Relaxed structures: V2Te9

One point defect at a time was put into V2Te9: F interstitial; O interstitial. The perfect cell has 44 atoms. Its lattice was held, and the atoms relaxed.

V2Te9 (C2/c), relaxed in rVV10:
{"group": "C2/c", "cell": {"a": 11.425, "b": 13.532, "c": 9.026, "beta": 95.13}, "sites": [["Te", "4e", 0, 0.0869, 0.75], ["Te", "8f", 0.0608, 0.1505, 0.4445], ["Te", "8f", 0.1019, 0.3205, 0.6243], ["Te", "8f", 0.1608, 0.3381, 0.1856], ["Te", "8f", 0.2433, 0.4218, 0.9392], ["V", "8f", 0.1328, 0.2344, 0.9209]]}

A neutral F interstitial in V2Te9 (C2/c), 44-atom cell, spin-polarized, relaxed in r2SCAN+D3(BJ) (doubtful):
45
Lattice="-11.2957 0 -0.3068 4.5754 -6.7675 8.9964 4.5754 6.7675 8.9964" pbc="T T T"
Te -0.134 -1.141 2.066
Te -7.442 2.397 3.016
Te -3.305 1.07 3.9
Te 0.144 1.891 3.978
V -7.67 -3.653 4.85
Te -1.162 -1.887 4.864
Te 2.412 -1.139 4.919
V -2.024 3.305 5.136
Te -5.16 -2.503 5.201
F -3.98 3.791 5.308
Te -5.397 1.08 5.612
Te 1.119 -4.506 6.002
Te -1 1.244 6.709
Te -2.668 -4.352 7.133
Te 2.846 2.155 7.342
Te -2.147 4.462 7.647
V -5.278 -3.553 7.833
Te 3.478 -2.459 7.759
V 0.387 3.235 8.104
Te -3.914 -1.052 8.227
Te -5.918 4.674 8.184
Te 1.75 5.701 8.265
Te -0.262 -1.947 8.586
Te -3.873 -5.626 9.167
Te 3.763 -4.713 9.332
Te -1.935 2.198 9.298
V -2.551 -3.084 9.598
Te 1.656 1.199 9.553
Te -5.716 2.405 9.727
V 3.043 3.661 9.659
Te 0.026 -4.343 9.964
Te -5.161 -2.224 10.274
Te 0.567 4.716 10.44
Te -1.398 -1.243 11.306
Te -3.181 4.43 11.448
Te 2.104 -2.148 11.773
Te 3.015 2.659 12.283
Te -4.465 1.082 12.564
V 5.608 3.614 12.637
V -0.335 -3.484 12.653
Te -0.775 1.879 12.788
Te -2.538 -2.253 13.822
Te 2.44 -0.495 13.924
Te 5.128 -2.586 14.439
Te -1.88 1.137 15.412

A neutral F interstitial in V2Te9 (C2/c), 44-atom cell, spin-polarized, relaxed in rVV10:
45
Lattice="-11.4204 0 -0.3317 4.6422 -6.7662 9.1281 4.6422 6.7662 9.1281" pbc="T T T"
Te -0.159 -1.125 2.112
Te -7.525 2.347 2.977
Te -3.279 1.065 3.939
Te 0.176 2.055 3.931
V -7.786 -3.629 4.922
Te -1.172 -1.887 4.954
Te 2.412 -1.062 5.027
V -2.022 3.339 5.208
Te -5.198 -2.498 5.321
F -4.008 3.826 5.324
Te -5.456 1.094 5.641
Te 1.117 -4.536 6.123
Te -0.944 1.253 6.798
Te -2.691 -4.411 7.166
Te 2.906 2.18 7.446
Te -2.166 4.445 7.798
Te 3.589 -2.425 7.892
V -5.217 -3.571 8.046
Te -6.029 4.703 8.232
Te -3.979 -1.017 8.317
V 0.452 3.227 8.314
Te 1.756 5.763 8.463
Te -0.318 -1.991 8.579
Te -3.914 -5.7 9.277
Te 3.852 -4.729 9.525
Te -1.892 2.134 9.458
V -2.688 -3.125 9.592
Te 1.694 1.14 9.699
V 3.032 3.662 9.759
Te -5.771 2.418 9.874
Te -0.026 -4.406 10.085
Te -5.212 -2.23 10.452
Te 0.566 4.668 10.668
Te -1.443 -1.265 11.353
Te -3.171 4.519 11.646
Te 2.105 -2.176 11.843
Te 3.089 2.626 12.421
V -0.328 -3.499 12.784
Te -4.475 1.06 12.753
Te -0.763 1.868 12.943
V 5.742 3.627 12.869
Te -2.524 -2.251 13.999
Te 2.641 -0.533 14.023
Te 5.275 -2.502 14.775
Te -1.885 1.142 15.657
